Relaxed point defects in NbHf4NC4 (C2/m)

Each is one defect in a periodic cell, named by the atoms that it adds and removes. Nearby atoms may have rearranged, and its site needn't be the most stable one. Unless it was free, the lattice is the bulk crystal's, which may come from another functional.

Cu in place of one Hf atom (C32CuHf31N8Nb8), relaxed in r2SCAN:
80
Lattice="3.9049 -6.4841 -6.9054 -3.9049 -6.4841 6.9054 -2.9467 0 -13.8215" pbc="T T T"
N -0.985 -6.484 -17.275
Hf -0.026 -6.484 -15.19
C -1.514 -8.105 -14.507
C -1.514 -4.863 -14.507
Nb -2.943 -9.74 -13.815
Nb -2.943 -3.228 -13.815
C 0.987 -6.484 -13.139
Hf -0.484 -8.109 -12.453
Hf -0.484 -4.859 -12.453
C -1.971 -9.738 -11.758
C -1.976 -6.484 -11.759
C -1.971 -3.23 -11.758
Hf -3.373 -11.378 -11.06
Hf -3.405 -8.114 -11.069
Hf 1.977 -6.484 -11.088
Hf -3.405 -4.854 -11.069
Hf -3.373 -1.59 -11.06
N -4.896 -9.723 -10.37
N 0.486 -8.094 -10.373
N 0.486 -4.874 -10.373
N -4.896 -3.245 -10.37
Hf -0.993 -9.779 -9.671
Hf -1.005 -6.484 -9.663
Hf -0.993 -3.19 -9.671
C -2.434 -8.106 -8.978
C 2.939 -6.484 -8.976
C -2.434 -4.862 -8.978
C -2.491 -11.296 -8.947
C -2.491 -1.672 -8.947
Hf -3.934 -9.72 -8.276
Hf 1.447 -8.11 -8.289
Hf -3.928 -6.484 -8.269
Hf 1.447 -4.859 -8.289
Hf -3.934 -3.248 -8.276
C -0.027 -9.737 -7.611
C -5.402 -8.107 -7.606
C -0.03 -6.484 -7.604
C -5.402 -4.862 -7.606
C -0.027 -3.231 -7.611
Nb -1.466 -11.361 -6.955
Nb -1.466 -1.608 -6.955
Nb -1.476 -8.11 -6.913
Nb 3.895 -6.484 -6.91
Nb -1.476 -4.859 -6.913
C -2.911 -9.723 -6.229
C 2.464 -8.105 -6.222
C -2.915 -6.484 -6.219
C 2.464 -4.863 -6.222
C -2.911 -3.246 -6.229
Hf 0.99 -9.728 -5.552
Hf 0.99 -3.24 -5.552
Hf -4.391 -8.083 -5.509
Hf 0.986 -6.484 -5.543
Hf -4.391 -4.885 -5.509
C -0.485 -11.357 -4.852
C -0.494 -8.106 -4.856
C -5.903 -6.484 -4.932
C -0.494 -4.863 -4.856
C -0.485 -1.611 -4.852
Hf -1.921 -9.737 -4.177
Hf -1.921 -3.231 -4.177
Hf -1.987 -6.484 -4.143
N -3.336 -8.201 -3.51
N -3.336 -4.767 -3.51
Hf 0.471 -11.35 -2.753
Hf 0.464 -8.11 -2.756
Hf 0.464 -4.858 -2.756
Hf 0.471 -1.619 -2.753
Cu -5.25 -6.484 -2.276
C -0.963 -9.73 -2.07
C -0.978 -6.484 -2.07
C -0.963 -3.238 -2.07
Hf -2.484 -8.093 -1.411
Hf -2.484 -4.875 -1.411
C -3.922 -6.484 -0.667
Nb -0.013 -6.484 -0.014
C -1.437 -8.107 0.678
C -1.437 -4.861 0.678
Hf -2.91 -6.484 1.355
N -1.949 -6.484 3.44

Cu in place of one Nb atom (C32CuHf32N8Nb7), relaxed in r2SCAN:
80
Lattice="3.9049 -6.4841 -6.9054 -3.9049 -6.4841 6.9054 -2.9467 0 -13.8215" pbc="T T T"
Hf -0.019 -6.484 -15.2
C -1.5 -8.099 -14.516
C -1.5 -4.87 -14.516
C 0.991 -6.484 -13.129
Hf -0.498 -8.11 -12.462
Hf -0.498 -4.858 -12.462
C -1.976 -9.73 -11.766
C -1.983 -6.484 -11.762
C -1.976 -3.238 -11.766
Hf -3.393 -11.376 -11.112
Hf -3.419 -8.113 -11.067
Hf 1.941 -6.484 -11.077
Hf -3.419 -4.855 -11.067
Hf -3.393 -1.592 -11.112
N 0.469 -8.107 -10.371
N 0.469 -4.862 -10.371
Hf -1 -9.732 -9.664
Hf -1.003 -6.484 -9.657
Hf -1 -3.237 -9.664
C -2.435 -11.346 -8.976
C -2.441 -8.105 -8.975
C 2.899 -6.484 -9.044
C -2.441 -4.863 -8.975
C -2.435 -1.622 -8.976
Hf -3.917 -9.746 -8.299
Hf -3.958 -6.484 -8.275
Hf -3.917 -3.222 -8.299
Hf 1.477 -8.094 -8.248
Hf 1.477 -4.874 -8.248
C -0.028 -9.726 -7.594
C -5.374 -8.163 -7.617
C -0.025 -6.484 -7.591
C -5.374 -4.805 -7.617
C -0.028 -3.242 -7.594
Nb -1.473 -11.352 -6.911
Nb -1.473 -8.109 -6.911
Nb -1.473 -4.859 -6.911
Nb -1.473 -1.616 -6.911
C -2.918 -9.726 -6.227
C 2.427 -8.163 -6.204
C -2.922 -6.484 -6.23
C 2.427 -4.805 -6.204
C -2.918 -3.242 -6.227
Hf -4.424 -8.094 -5.573
Hf -4.424 -4.874 -5.573
Hf 0.97 -9.746 -5.523
Hf 1.011 -6.484 -5.547
Hf 0.97 -3.222 -5.523
C -0.511 -11.346 -4.846
C -0.506 -8.105 -4.846
C -5.845 -6.484 -4.777
C -0.506 -4.863 -4.846
C -0.511 -1.622 -4.846
Hf -1.947 -9.732 -4.158
Hf -1.943 -6.484 -4.164
Hf -1.947 -3.237 -4.158
N -3.416 -8.107 -3.451
N 1.959 -6.484 -3.466
N -3.416 -4.862 -3.451
N 1.952 -3.242 -3.453
Hf 0.473 -8.113 -2.754
Hf 0.473 -4.855 -2.754
Hf 0.446 -11.376 -2.71
Hf -4.888 -6.484 -2.744
Hf 0.446 -1.592 -2.71
C -0.97 -9.73 -2.056
C -0.964 -6.484 -2.06
C -0.97 -3.238 -2.056
Hf -2.449 -8.11 -1.359
Hf -2.449 -4.858 -1.359
C -3.938 -6.484 -0.693
Nb 0 -9.75 0
Nb 0 -6.484 0
Nb 0 -3.218 0
Cu 0 0 0
C -1.447 -8.099 0.695
C -1.447 -4.87 0.695
Hf -2.928 -6.484 1.379
N -1.959 -6.484 3.466
N -1.952 -3.242 3.453

Cu in place of one C atom (C31CuHf32N8Nb8), relaxed in r2SCAN:
80
Lattice="3.9049 -6.4841 -6.9054 -3.9049 -6.4841 6.9054 -2.9467 0 -13.8215" pbc="T T T"
Hf -0.005 -6.484 -15.176
C -1.504 -8.108 -14.51
C -1.504 -4.861 -14.51
Nb -2.942 -9.716 -13.814
Nb -2.942 -3.253 -13.814
C 0.978 -6.484 -13.12
Hf -0.502 -8.093 -12.439
Hf -0.502 -4.875 -12.439
C -1.974 -9.728 -11.757
C -1.972 -6.484 -11.751
C -1.974 -3.24 -11.757
Hf -3.433 -11.333 -11.072
Hf -3.387 -8.119 -11.072
Hf 1.981 -6.484 -11.089
Hf -3.387 -4.849 -11.072
Hf -3.433 -1.635 -11.072
N -4.893 -9.727 -10.37
N 0.476 -8.1 -10.361
N -4.893 -6.484 -10.357
N 0.476 -4.868 -10.361
N -4.893 -3.242 -10.37
Hf -1.004 -6.484 -9.662
Hf -1.005 -9.74 -9.649
Hf -1.005 -3.228 -9.649
C -2.454 -11.344 -8.988
C -2.442 -8.1 -8.975
C 2.935 -6.484 -8.973
C -2.442 -4.868 -8.975
C -2.454 -1.624 -8.988
Hf -3.943 -9.725 -8.291
Hf 1.441 -8.09 -8.273
Hf -3.931 -6.484 -8.282
Hf 1.441 -4.878 -8.273
Hf -3.943 -3.243 -8.291
C -0.029 -9.713 -7.601
C -5.408 -8.094 -7.607
C -0.029 -6.484 -7.6
C -5.408 -4.875 -7.607
C -0.029 -3.255 -7.601
Nb -1.58 -11.201 -6.859
Nb -1.465 -8.088 -6.921
Nb -6.846 -6.484 -6.913
Nb -1.465 -4.88 -6.921
Nb -1.58 -1.767 -6.859
C -2.936 -9.71 -6.216
C 2.464 -8.102 -6.22
C -2.919 -6.484 -6.227
C 2.464 -4.866 -6.22
C -2.936 -3.258 -6.216
Hf -4.395 -8.119 -5.565
Hf -4.395 -4.849 -5.565
Hf 0.977 -9.735 -5.55
Hf 0.979 -6.484 -5.543
Hf 0.977 -3.233 -5.55
C -5.894 -6.484 -4.868
C -0.5 -11.339 -4.833
C -0.496 -8.099 -4.849
C -0.496 -4.869 -4.849
C -0.5 -1.629 -4.833
Hf -1.938 -9.72 -4.159
Hf -1.942 -6.484 -4.151
Hf -1.938 -3.248 -4.159
N -3.425 -8.108 -3.468
N 1.954 -6.484 -3.461
N -3.425 -4.86 -3.468
Hf -4.961 -6.484 -2.907
Hf 0.481 -8.09 -2.762
Hf 0.481 -4.878 -2.762
Hf 0.456 -11.331 -2.736
Hf 0.456 -1.638 -2.736
C -0.962 -9.734 -2.066
C -0.959 -6.484 -2.074
C -0.962 -3.234 -2.066
Hf -2.359 -8.194 -1.41
Hf -2.359 -4.774 -1.41
Cu -3.994 -6.484 -0.654
Nb 0.001 -6.484 -0.004
C -1.434 -8.108 0.698
C -1.434 -4.86 0.698
Hf -2.825 -6.484 1.506

Cu in place of one N atom (C32CuHf32N7Nb8), relaxed in r2SCAN:
80
Lattice="3.9049 -6.4841 -6.9054 -3.9049 -6.4841 6.9054 -2.9467 0 -13.8215" pbc="T T T"
Nb 0.957 -6.484 -20.7
Hf 0.034 -6.484 -15.059
C -1.505 -8.103 -14.495
C -1.505 -4.865 -14.495
C 0.995 -6.484 -13.108
Hf -0.497 -8.114 -12.445
Hf -0.497 -4.854 -12.445
C -1.956 -9.707 -11.757
C -1.977 -6.484 -11.755
C -1.956 -3.261 -11.757
Hf -3.325 -11.24 -11.112
Hf -3.42 -8.087 -11.069
Hf 1.967 -6.484 -11.077
Hf -3.42 -4.882 -11.069
Hf -3.325 -1.728 -11.112
N 0.479 -8.096 -10.363
N 0.479 -4.872 -10.363
Hf -0.996 -9.715 -9.646
Hf -1.008 -6.484 -9.65
Hf -0.996 -3.254 -9.646
C -2.424 -11.332 -8.966
C -2.447 -8.099 -8.978
C 2.936 -6.484 -8.972
C -2.447 -4.869 -8.978
C -2.424 -1.636 -8.966
Hf -3.931 -9.734 -8.288
Hf 1.456 -8.114 -8.282
Hf -3.928 -6.484 -8.273
Hf 1.456 -4.854 -8.282
Hf -3.931 -3.234 -8.288
C -0.027 -9.725 -7.595
C -5.404 -8.103 -7.604
C -0.037 -6.484 -7.619
C -5.404 -4.866 -7.604
C -0.027 -3.243 -7.595
Nb -1.463 -11.337 -6.931
Nb -1.483 -8.115 -6.891
Nb -1.483 -4.853 -6.891
Nb -1.463 -1.631 -6.931
C -2.92 -9.728 -6.226
C 2.463 -8.103 -6.232
C -2.911 -6.484 -6.223
C 2.463 -4.865 -6.232
C -2.92 -3.241 -6.226
Hf 0.924 -6.484 -5.668
Hf -4.379 -8.1 -5.553
Hf -4.379 -4.868 -5.553
Hf 0.984 -9.718 -5.533
Hf 0.984 -3.25 -5.533
C -0.523 -8.12 -4.856
C -5.859 -6.484 -4.867
C -0.523 -4.848 -4.856
C -0.5 -11.353 -4.844
C -0.5 -1.615 -4.844
Hf -1.951 -9.738 -4.175
Hf -1.928 -6.484 -4.15
Hf -1.951 -3.231 -4.175
N -3.426 -8.106 -3.458
Cu 1.952 -6.484 -3.453
N -3.426 -4.862 -3.458
Hf 0.474 -11.366 -2.752
Hf -4.924 -6.484 -2.766
Hf 0.474 -1.603 -2.752
Hf 0.378 -8.212 -2.71
Hf 0.378 -4.756 -2.71
C -0.991 -9.745 -2.064
C -0.991 -3.223 -2.064
C -0.993 -6.484 -2.049
Hf -2.473 -8.1 -1.364
Hf -2.473 -4.868 -1.364
C -3.941 -6.484 -0.694
Nb 0 -9.726 0
Nb 0.002 -6.484 -0.027
Nb 0 -3.242 0
C -1.448 -8.103 0.688
C -1.448 -4.866 0.688
Hf -2.924 -6.484 1.357
N -1.952 -9.68 3.453
N -1.952 -6.484 3.453
N -1.952 -3.288 3.453
